Rb2TlGaSe6 (Cm)

This crystal was derived from KTlSe3 (Cmc21; itself a constructed crystal) by replacing 50% of the Tl by Ga in an ordered pattern, then replacing K by Rb.

How was it computed?
PBEsol: plane-wave DFT (our DFT code), gave the structure
HSE06: hybrid DFT (VASP), relaxed for itself
PET-OMat-S: machine-learned potential, relaxed for itself

Computing times, on virtual CPUs of a shared AMD EPYC server
Method | k-points | One run
PBEsol (our DFT code) | 5×5×4 | 78 s on 1 CPU
r2SCAN (our DFT code) | 5×5×4 | 67 s on 1 CPU
MS1 (VASP) | 5×5×4 | not given
HISS (our DFT code) | 3×3×2 | 77 s on 2 CPUs
HSE06 (VASP) | 3×3×2 | not given
PET-OMat-S | n/a | under 1 s on 1 CPU
One run is the wall time to compute the 10-atom cell from scratch, at fixed geometry with those k-points, plus any analysis of its bands, orbitals and charges, which differs between methods. Semilocal runs correct the energies, forces and stresses of HISS (our DFT code) and HSE06 (VASP) for a coarse k-mesh, and a single run's time leaves them out.

An atom moved by 1.1 Å as the cell relaxed, so its bonds may not be those that it was built with. A machine-learned potential finds that this structure, once disturbed, distorts and gains at least 80 meV per atom.

Where are the atoms?
{"space_group": "Cm (No. 8)", "abc_angstrom": [10.706, 7.899, 7.088], "angles": [90, 90.63, 90], "sites": [["Rb", "2a", 0.8624, 0, 0.5128], ["Rb", "2a", 0.1359, 0, 0.9756], ["Se", "2a", 0.8099, 0, 0.04], ["Se", "2a", 0.2025, 0, 0.4955], ["Se", "4b", 0.4043, 0.204, 0.08], ["Se", "4b", 0.0906, 0.2964, 0.537], ["Ga", "2a", 0.4259, 0, 0.3651], ["Tl", "2a", 0.5736, 0, 0.8671]]}

What does the calculation predict?
Method | Formation energy (eV/atom) | Volume per atom (Å³) | Highest TO phonon at Γ (cm⁻¹)
PBEsol | −0.490 | 29.97 | 183
HSE06 | −0.512 | 30.67 | n/a
PET-OMat-S | −0.490 | 34.00 | 187

It has no band gap in PBEsol. It has none in HSE06 either.

What is known of its stability?
At 0 K, PBEsol finds it unstable, with imaginary vibration at the zone centre (down to 85i cm⁻¹).